Relaxed structures: amorphous Ti69Zr31 oxide

A learned potential made each cell by melting and quenching, and DFT then relaxed it at 0 K.

A cell of the glass, with its volume free (O66Ti23Zr10), relaxed in r2SCAN+rVV10:
99
Lattice="10.3602 0 0 0 10.3602 0 0 0 10.3602" pbc="T T T"
Ti 0.748 8.559 0.067
Ti 8.35 0.518 0.251
O 7.008 9.553 0.676
O 4.547 7.657 0.807
O 3.044 5.649 0.887
O 3.182 2.585 0.953
Ti 2.037 3.97 0.971
O 0.265 5.196 0.973
O 9.841 9.834 0.971
Ti 9.292 3.573 1.092
Ti 7.802 6.568 1.135
O 0.496 2.602 1.295
O 4.405 0.107 1.371
O 8.217 2.039 1.351
O 5.474 2.347 1.546
O 7.623 4.778 1.552
Ti 5.606 9.05 1.649
O 1.01 7.81 1.772
Ti 4.079 6.482 2.299
O 6.551 7.268 2.32
Ti 3.861 1.593 2.569
O 9 7.172 2.618
Zr 6.442 3.553 2.767
O 5.038 5.106 2.765
O 1.845 4.045 2.899
O 9.619 4.043 2.945
O 2.136 1.346 2.993
Zr 0.47 5.841 2.964
Zr 0.022 9.117 3.014
Ti 0.479 2.513 3.264
O 6.416 9.494 3.292
O 9.983 0.785 3.367
O 4.143 8.127 3.409
O 2.538 6.259 3.477
O 4.355 2.955 3.902
Ti 7.607 7.792 3.917
O 6.936 1.789 4.134
O 1.833 9.442 4.074
O 4.219 0.514 4.167
O 0.495 7.461 4.329
O 8.686 9.244 4.257
O 6.826 4.341 4.631
Ti 5.15 9.252 4.635
Ti 8.523 0.964 4.65
O 9.435 2.565 4.824
Ti 2.467 7.756 4.764
O 1.551 2.491 4.947
Zr 3.049 4.426 4.914
Ti 2.29 0.717 5.037
O 0.78 5.119 5.007
O 8.586 6.48 5.15
O 6.186 7.695 5.168
Zr 5.297 1.925 5.586
O 3.654 6.228 5.643
O 3.729 8.837 5.91
Ti 7.605 5.127 5.952
O 6.001 10.311 6.022
Ti 0.051 6.708 6.153
Zr 0.183 3.513 6.269
O 4.708 3.79 6.271
O 1.218 0.063 6.429
O 8.775 0.486 6.425
O 3.452 1.198 6.473
O 1.52 7.635 6.49
O 2.299 3.862 6.804
Zr 4.891 7.237 6.938
O 8.487 3.827 6.991
O 6.323 5.723 7.09
O 6.626 2.017 7.206
O 0.275 5.257 7.352
O 0.578 2.143 7.689
O 9.148 7.093 7.677
Ti 9.998 0.451 7.803
O 6.449 8.455 7.787
Ti 6.522 0.047 7.879
Zr 2.697 9.896 7.923
Ti 5.124 4.407 8.023
Ti 2.289 2.823 8.326
O 3.702 8.149 8.294
O 4.836 0.061 8.556
Ti 7.753 2.854 8.56
O 4.21 5.864 8.568
O 0.62 9.554 8.683
O 4.136 3.048 8.816
Ti 7.943 7.884 8.787
O 8.313 9.738 8.777
O 2.629 1.132 9.155
O 9.16 1.558 9.202
O 6.507 3.975 9.151
Zr 10.256 5.682 9.27
O 6.739 1.327 9.536
O 1.562 4.042 9.474
O 1.45 6.935 9.498
O 9.001 4.103 9.651
Ti 3.276 7.184 9.831
O 6.933 6.815 9.928
Zr 4.653 1.502 10.076
O 9.3 7.342 10.246
O 2.503 8.973 10.222

A cell of the glass, with its volume free (O66Ti23Zr10), relaxed in r2SCAN+rVV10:
99
Lattice="10.5083 0 0 0 10.5083 0 0 0 10.5083" pbc="T T T"
O 0.06 0.889 0.002
O 3.755 8.127 0.005
Ti 0.449 3.19 0.212
Ti 7.695 3.373 0.222
O 2.163 2.355 0.317
O 8.736 9.571 0.343
O 5.922 9.76 0.328
O 7.703 1.465 0.511
Ti 4.86 6.617 0.51
Zr 4.004 2.928 0.791
O 1.447 7.242 0.928
O 9.297 7.251 0.92
O 2.741 10.191 0.904
O 0.313 4.876 0.958
O 3.995 4.982 1.031
Ti 1.288 0.633 1.392
Ti 6.054 0.654 1.476
O 6.199 3.182 1.511
O 8.313 4.531 1.531
Ti 2.508 8.5 1.621
O 0.25 2.427 1.993
O 0.581 9.565 2.043
O 4.502 1.424 2.219
O 3.978 7.242 2.211
Zr 8.992 9.082 2.287
O 5.833 5.898 2.413
Zr 9.75 5.869 2.491
O 7.51 0.204 2.602
O 2.904 3.671 2.776
O 7.512 7.916 2.896
O 5.222 9.585 2.887
Ti 3.92 5.273 2.983
Zr 6.976 4.251 3.105
Ti 5.755 7.801 3.13
O 1.993 1.067 3.162
Ti 1.291 2.844 3.43
O 10.235 7.583 3.483
O 2.559 9.001 3.525
O 0.343 4.53 3.644
Zr 3.789 0.174 3.832
O 8.439 5.364 3.99
O 9.478 10.144 4.025
O 5.096 4.173 4.123
O 7.996 2.799 4.323
O 2.81 5.949 4.301
Zr 0.68 9.075 4.447
Zr 7.703 0.747 4.545
O 5.696 1.32 4.675
O 5.471 7.301 4.784
O 0.324 2.335 4.962
O 3.259 1.865 5.322
Ti 4.799 2.752 5.292
Zr 9.583 4.053 5.252
O 3.927 9.893 5.768
O 7.015 9.516 5.925
Ti 2.271 6.219 5.968
O 1.468 7.85 5.986
O 1.226 10.447 6.035
O 8.779 0.831 6.246
O 0.71 5.125 6.259
O 9.78 8.66 6.341
Ti 0.077 1.306 6.724
O 8.406 4.896 6.667
Zr 5.817 7.826 6.654
Ti 3.041 0.404 6.929
O 5.41 3.373 6.9
O 2.977 4.539 6.866
O 3.804 6.991 6.977
Ti 8.446 9.601 7.095
O 10.077 3.05 7.197
O 5.942 5.816 7.252
O 1.783 1.948 7.542
Ti 1.283 3.766 7.529
Ti 0.684 8.729 7.655
O 7.628 7.504 7.76
O 4.558 0.963 7.916
Ti 4.421 4.999 7.905
O 10.03 0.045 8.121
Ti 7.664 5.531 8.058
O 2.399 9.535 8.166
O 5.056 8.88 8.271
O 7.083 1.335 8.514
Ti 5.633 2.461 8.511
O 1.685 7.124 8.473
Ti 3.386 7.924 8.71
O 7.638 9.602 8.86
O 10.051 8.146 8.99
Ti 5.847 10.367 9.139
O 4.253 3.63 9.211
O 6.856 4.027 9.198
O 1.074 4.431 9.185
O 4.216 6.185 9.298
O 8.896 5.951 9.374
Ti 8.901 0.627 9.827
O 9.322 2.93 9.899
Ti 8.192 7.851 9.851
Zr 0.363 6.39 9.951
O 5.225 1.52 10.246
O 6.578 7.124 10.437
